Relaxed structures from a DFT study of one Nb atom on free-standing pristine monolayer 1H-NbS2

They can include metastable forms and reference structures, such as a clean host or a free molecule. Learned potentials proposed many of the starting structures, and made any amorphous part.

A slab (Nb17S32, net moment 2 μB), relaxed in rev-vdW-DF2:
49
Lattice="13.3287 0 0 -6.6643 11.543 0 0 0 17" pbc="T T F"
S 6.66 3.849 6.475
S 4.985 0.933 6.554
S 8.331 0.935 6.556
S -0.001 3.818 6.633
S 3.302 3.855 6.554
S 10.02 3.859 6.556
S -1.67 6.73 6.615
S 1.667 6.733 6.622
S 4.976 6.755 6.554
S 8.35 6.758 6.553
S -3.361 9.636 6.629
S 0.001 9.624 6.615
S 3.358 9.636 6.634
S 1.627 0.942 6.693
S 11.696 0.943 6.692
S 6.662 9.662 6.692
Nb 3.394 1.958 8.114
Nb 6.656 1.986 8.078
Nb 9.929 1.962 8.112
Nb 5.041 4.784 8.079
Nb 8.272 4.784 8.078
Nb 6.665 7.623 8.113
Nb -1.662 4.783 8.171
Nb 1.662 4.782 8.172
Nb -3.348 7.715 8.169
Nb -0.007 7.7 8.178
Nb 3.355 7.713 8.172
Nb -1.691 10.584 8.17
Nb 1.691 10.591 8.171
Nb -0.001 1.959 8.264
Nb -4.964 10.561 8.264
Nb 4.969 10.566 8.264
S 5.048 0.987 9.682
S 8.272 0.991 9.68
S 6.662 3.849 9.68
S 3.38 3.879 9.685
S 9.942 3.883 9.679
S -1.677 6.727 9.727
S 1.673 6.73 9.723
S 4.995 6.676 9.684
S 8.333 6.677 9.682
S 0.001 9.632 9.727
S 1.879 1.081 9.837
S 11.441 1.091 9.833
S -0.001 3.885 9.793
S 6.668 9.372 9.835
S -3.3 9.6 9.794
S 3.3 9.602 9.793
Nb 13.319 0.002 10.525

A slab (Nb17S32, net moment 3 μB), relaxed in rev-vdW-DF2:
49
Lattice="13.3287 0 0 -6.6643 11.543 0 0 0 17" pbc="T T F"
S 1.672 0.958 6.267
S 4.997 0.977 6.265
S 8.332 0.973 6.255
S 11.644 0.957 6.281
S 3.336 3.845 6.26
S -0.005 3.866 6.281
S 6.653 3.863 6.279
S 9.988 3.853 6.262
S -1.675 6.726 6.255
S 1.674 6.731 6.263
S 5.005 6.729 6.257
S 8.312 6.735 6.28
S -3.346 9.612 6.264
S -0.002 9.621 6.277
S 3.338 9.613 6.262
S 6.668 9.617 6.26
Nb 0.002 1.923 7.788
Nb 3.329 1.948 7.828
Nb 6.68 1.938 7.829
Nb 9.979 1.958 7.83
Nb -1.704 4.807 7.83
Nb 1.704 4.8 7.828
Nb 4.988 4.831 7.839
Nb 8.328 4.809 7.841
Nb -3.336 7.675 7.829
Nb -0.002 7.661 7.819
Nb 3.358 7.681 7.829
Nb 6.64 7.693 7.839
Nb -5.02 10.572 7.828
Nb -1.688 10.593 7.819
Nb 1.696 10.599 7.819
Nb 5.026 10.552 7.828
S 1.682 0.953 9.446
S 5.005 0.973 9.386
S 8.324 0.969 9.398
S 11.642 0.953 9.434
S 3.337 3.846 9.412
S -0.002 3.869 9.434
S 6.654 3.859 9.398
S 9.99 3.852 9.415
S -1.676 6.735 9.398
S 1.676 6.737 9.388
S 5.002 6.731 9.419
S 8.315 6.736 9.398
S -3.339 9.608 9.387
S -0.001 9.62 9.367
S 3.334 9.609 9.389
S 6.668 9.616 9.412
Nb -0.007 1.927 10.745

A slab (Nb17S32, net moment 3 μB), relaxed in rev-vdW-DF2:
49
Lattice="13.3287 0 0 -6.6643 11.543 0 0 0 17" pbc="T T F"
S 1.661 1.021 6.283
S 5.003 0.999 6.26
S 8.319 1.017 6.281
S 11.653 1.006 6.261
S -0.008 3.88 6.254
S 3.34 3.884 6.263
S 6.672 3.883 6.257
S 9.977 3.889 6.278
S -1.68 6.765 6.265
S 1.663 6.773 6.276
S 5.004 6.766 6.263
S 8.334 6.77 6.259
S -3.325 9.655 6.266
S -0.002 9.675 6.264
S 3.334 9.67 6.255
S 6.646 9.654 6.28
Nb -0.042 1.961 7.83
Nb 3.374 1.953 7.828
Nb 6.652 1.987 7.84
Nb 9.997 1.967 7.841
Nb -1.671 4.825 7.828
Nb 1.664 4.814 7.819
Nb 5.024 4.831 7.828
Nb 8.307 4.846 7.84
Nb -3.356 7.726 7.827
Nb -0.021 7.748 7.818
Nb 6.693 7.706 7.826
Nb 3.36 7.753 7.818
Nb -4.996 10.618 7.787
Nb -1.67 10.645 7.828
Nb 1.681 10.633 7.828
Nb 4.981 10.655 7.829
S 1.664 1.021 9.431
S 5.004 1 9.414
S 8.321 1.013 9.396
S 11.655 1.004 9.416
S -0.009 3.889 9.398
S 3.341 3.89 9.388
S 6.669 3.885 9.42
S 9.981 3.89 9.4
S -1.674 6.761 9.384
S 1.664 6.773 9.367
S 5 6.762 9.386
S 8.334 6.769 9.412
S -3.317 9.649 9.444
S 6.646 9.649 9.432
S 0.005 9.67 9.386
S 3.326 9.666 9.397
Nb -5.005 10.624 10.746

A slab (Nb17S32, net moment 2 μB), relaxed in rev-vdW-DF2:
49
Lattice="13.3287 0 0 -6.6643 11.543 0 0 0 17" pbc="T T F"
S 6.942 9.429 6.131
S 1.819 0.941 6.307
S 3.088 9.589 6.285
S -0.035 4.022 6.362
S 5.01 6.658 6.414
S -3.227 9.594 6.42
S 3.394 3.817 6.489
S 8.432 6.595 6.478
S -1.649 6.735 6.496
S 1.685 6.763 6.468
S -0.006 9.675 6.529
S 5.054 0.979 6.578
S 6.709 3.786 6.554
S 10.022 3.718 6.746
S 8.407 1.035 6.759
S 11.574 0.962 7.22
Nb 5.1 10.118 7.375
Nb 0.3 2.074 7.72
Nb 6.719 7.578 7.933
Nb -4.907 10.535 7.885
Nb 1.726 4.82 7.984
Nb -3.317 7.723 8.041
Nb 0 7.736 8.045
Nb 3.409 7.696 7.975
Nb 3.317 1.915 8.086
Nb 5.034 4.791 8.069
Nb -1.633 4.864 8.102
Nb -1.714 10.588 8.1
Nb 1.645 10.577 8.13
Nb 6.624 1.959 8.209
Nb 8.292 4.78 8.158
Nb 9.886 1.982 8.621
S 6.662 9.572 9.372
S 3.574 9.8 9.421
Nb 12.36 0.255 9.523
S 0.051 3.824 9.517
S 1.45 0.903 9.599
S 3.324 3.858 9.609
S -1.649 6.789 9.636
S 1.725 6.778 9.551
S 5.027 6.752 9.563
S 8.329 6.772 9.609
S -3.415 9.639 9.603
S 4.918 0.951 9.693
S 6.623 3.883 9.739
S -0.011 9.619 9.661
S 10.027 4.101 9.817
S 8.134 0.855 9.854
S 10.956 1.432 10.869

A slab (Nb17S32, net moment 2 μB), relaxed in rev-vdW-DF2:
49
Lattice="13.3287 0 0 -6.6643 11.543 0 0 0 17" pbc="T T F"
S 3.617 3.665 6.131
S 1.743 0.8 6.306
S 1.551 6.923 6.285
S 5.055 0.846 6.419
S 11.475 0.867 6.362
S 5.05 6.723 6.416
S 8.318 0.909 6.496
S 6.815 3.791 6.479
S 6.702 9.543 6.489
S -0.07 9.558 6.53
S 3.297 9.55 6.469
S 8.386 6.688 6.554
S -3.338 9.523 6.577
S 10.102 3.854 6.746
S -1.711 6.594 6.758
S -0.062 3.887 7.22
Nb 2.099 4.915 7.375
Nb 0.002 1.551 7.717
Nb 3.399 1.829 7.884
Nb 5.108 4.783 7.934
Nb 6.629 1.86 8.041
Nb 3.35 7.591 7.977
Nb 1.612 10.524 8.046
Nb 5.001 10.487 7.985
Nb 9.947 1.831 8.102
Nb 6.679 7.636 8.07
Nb -0.027 7.676 8.131
Nb -5.016 10.56 8.085
Nb -1.716 10.581 8.099
Nb 8.318 4.82 8.159
Nb -3.402 7.674 8.209
Nb -1.791 4.839 8.62
S 3.352 3.835 9.372
S 1.612 6.396 9.421
S 11.69 0.893 9.516
Nb 0.942 3.557 9.523
S 8.271 0.882 9.637
S 4.92 0.986 9.603
S 1.59 1.139 9.597
S 6.611 3.792 9.609
S 4.978 6.662 9.564
S 3.304 9.509 9.553
S 6.632 9.584 9.61
S 8.26 6.713 9.74
S -0.025 9.591 9.661
S -3.382 9.656 9.693
S 9.774 3.657 9.816
S -1.691 6.919 9.854
S -0.778 4.186 10.869

A slab (Nb17S32, net moment 2 μB), relaxed in rev-vdW-DF2:
49
Lattice="13.3287 0 0 -6.6643 11.543 0 0 0 17" pbc="T T F"
S 10.895 1.404 6.297
Nb 12.742 0.336 7.001
S 8.231 0.916 7.455
S 1.683 1.001 7.501
S 4.991 0.972 7.5
S 0.008 3.758 7.534
S 3.343 3.848 7.536
S 6.649 3.856 7.493
S 9.986 3.955 7.456
S -1.662 6.748 7.51
S 1.71 6.707 7.502
S 5.003 6.722 7.536
S 8.317 6.733 7.501
S -3.354 9.631 7.507
S -0.011 9.606 7.509
S 6.639 9.582 7.502
S 3.414 9.657 7.533
Nb 10.143 1.838 8.817
Nb -1.609 4.746 9.03
Nb 1.748 10.562 9.029
Nb 3.354 1.929 9.096
Nb 6.666 1.933 9.051
Nb 1.66 4.797 9.097
Nb 5.009 4.803 9.094
Nb 8.322 4.802 9.051
Nb -3.354 7.692 9.064
Nb 0.054 7.664 9.056
Nb 3.339 7.706 9.096
Nb 6.671 7.672 9.097
Nb -4.994 10.577 9.091
Nb -1.674 10.6 9.063
Nb -0.015 1.889 9.238
Nb 5.021 10.61 9.237
S 8.432 0.988 10.487
S 10.024 3.745 10.487
S 5.029 0.963 10.644
S 6.697 3.828 10.636
S -1.662 6.727 10.589
S 8.345 6.705 10.645
S -3.315 9.609 10.631
S 0.007 9.617 10.589
S 1.704 0.948 10.681
S 11.597 0.999 10.703
S 3.345 3.84 10.659
S 0.013 3.881 10.699
S 1.7 6.713 10.657
S 5.01 6.725 10.659
S 3.309 9.591 10.698
S 6.695 9.592 10.682

A slab (Nb17S32, net moment 2 μB), relaxed in rev-vdW-DF2:
49
Lattice="13.3287 0 0 -6.6643 11.543 0 0 0 17" pbc="T T F"
S 2.003 0.752 6.616
S 11.381 0.814 6.696
S -0.025 4.146 6.699
S 5.014 0.981 6.947
S 8.309 0.98 6.934
S 3.306 3.82 6.943
S 6.649 3.85 6.94
S 9.998 3.833 6.94
S -1.704 6.724 6.936
S 1.691 6.717 6.95
S 5.005 6.716 6.928
S 8.309 6.726 6.941
S 6.663 9.633 6.946
S -3.352 9.575 6.951
S -0.002 9.606 6.977
S 3.348 9.585 6.952
Nb 0.056 1.879 7.187
Nb 3.272 1.853 8.499
Nb 6.666 1.928 8.499
Nb 10.003 1.888 8.499
Nb -1.646 4.804 8.5
Nb 1.618 4.76 8.5
Nb 4.975 4.802 8.5
Nb 8.326 4.798 8.5
Nb -0.005 7.629 8.5
Nb -3.348 7.668 8.501
Nb 3.357 7.665 8.5
Nb 6.646 7.697 8.502
Nb -4.978 10.648 8.501
Nb -1.713 10.597 8.5
Nb 1.71 10.602 8.499
Nb 5.006 10.629 8.5
Nb 0.056 1.879 9.813
S -0.002 9.606 10.022
S 3.347 9.585 10.048
S 5.014 0.982 10.051
S 8.309 0.981 10.064
S 3.306 3.82 10.056
S 6.649 3.849 10.059
S 9.998 3.832 10.059
S -1.703 6.723 10.065
S 1.69 6.717 10.05
S 5.005 6.715 10.073
S 8.309 6.725 10.061
S -3.351 9.576 10.05
S 6.663 9.634 10.057
S 11.381 0.814 10.303
S -0.025 4.146 10.301
S 2.003 0.753 10.384

A slab (Nb17S32, net moment 2 μB), relaxed in rev-vdW-DF2:
49
Lattice="13.3287 0 0 -6.6643 11.543 0 0 0 17" pbc="T T F"
S 11.777 1.727 6.286
S -0.005 4.706 6.362
S 1.667 0.492 6.701
S 9.849 4.004 6.744
S 2.96 3.559 6.816
S 4.956 0.88 6.903
S 8.287 0.908 6.881
S 6.544 3.818 6.949
S -1.73 7.03 6.925
S 1.842 7.131 6.928
S 0.063 9.705 7.023
S 8.251 6.741 7.12
S -3.387 9.507 7.111
S 5.016 6.741 7.172
Nb 0.598 2.65 7.31
S 3.711 9.937 7.493
S 6.655 9.472 7.574
Nb 12.643 0.192 7.806
Nb 10 1.954 8.178
Nb -1.7 4.945 8.183
Nb 1.728 5.162 8.3
Nb 3.3 1.692 8.456
Nb 6.613 1.891 8.472
Nb 8.275 4.723 8.513
Nb 0.006 7.749 8.536
Nb 4.948 4.734 8.569
Nb -1.668 10.576 8.571
Nb -3.364 7.6 8.682
Nb 1.652 10.597 8.656
Nb 3.425 7.705 8.76
Nb -4.785 10.452 8.812
Nb 6.678 7.443 8.893
S 1.04 1.169 9.445
S 0.022 3.823 9.42
Nb 5.046 9.918 9.716
S 11.491 0.772 9.822
S 10.136 3.759 9.832
S 3.168 3.745 9.919
S 8.391 1.06 10
S -1.574 6.61 10.041
S 4.933 0.96 10.088
S 6.61 3.735 10.087
S 1.633 6.693 10.146
S -0.027 9.628 10.16
S 4.927 6.51 10.324
S 8.436 6.454 10.271
S -3.162 9.526 10.292
S 2.944 9.479 10.591
S 7.061 9.31 10.714

A slab (Nb17S32, net moment 2 μB), relaxed in rev-vdW-DF2:
49
Lattice="13.3287 0 0 -6.6643 11.543 0 0 0 17" pbc="T T F"
Nb 4.988 10.588 6.352
S 11.666 1.106 7.376
S 3.209 9.544 7.375
S 6.777 9.555 7.37
S 1.672 0.966 7.498
S 4.994 0.979 7.511
S 8.325 0.965 7.492
S 3.342 3.844 7.506
S 6.648 3.844 7.509
S 0.017 3.867 7.504
S 9.981 3.871 7.504
S -1.673 6.738 7.538
S 1.659 6.709 7.506
S 4.998 6.727 7.499
S 8.334 6.713 7.505
S -3.312 9.627 7.503
S -0.028 9.622 7.505
Nb 0.024 1.928 9.069
Nb 3.332 1.934 9.08
Nb 6.664 1.927 9.076
Nb 9.972 1.929 9.062
Nb -1.656 4.772 9.076
Nb 1.682 4.799 9.076
Nb 4.992 4.804 9.08
Nb 8.313 4.797 9.072
Nb -3.368 7.718 9.076
Nb 0.037 7.707 9.076
Nb 3.342 7.677 9.069
Nb 6.65 7.682 9.066
Nb -4.992 10.601 9.066
Nb -1.666 10.602 9.072
Nb 1.652 10.599 9.062
Nb 5.001 10.58 9.093
S 1.656 0.955 10.642
S 4.997 0.976 10.638
S 8.34 0.957 10.637
S 11.658 0.968 10.602
S 0.008 3.837 10.643
S 3.34 3.845 10.648
S 6.652 3.843 10.64
S 9.988 3.838 10.635
S -1.674 6.738 10.614
S 1.68 6.731 10.641
S 5 6.747 10.642
S 8.313 6.731 10.637
S -3.34 9.637 10.639
S 0.005 9.633 10.634
S 3.326 9.622 10.604
S 6.667 9.619 10.607
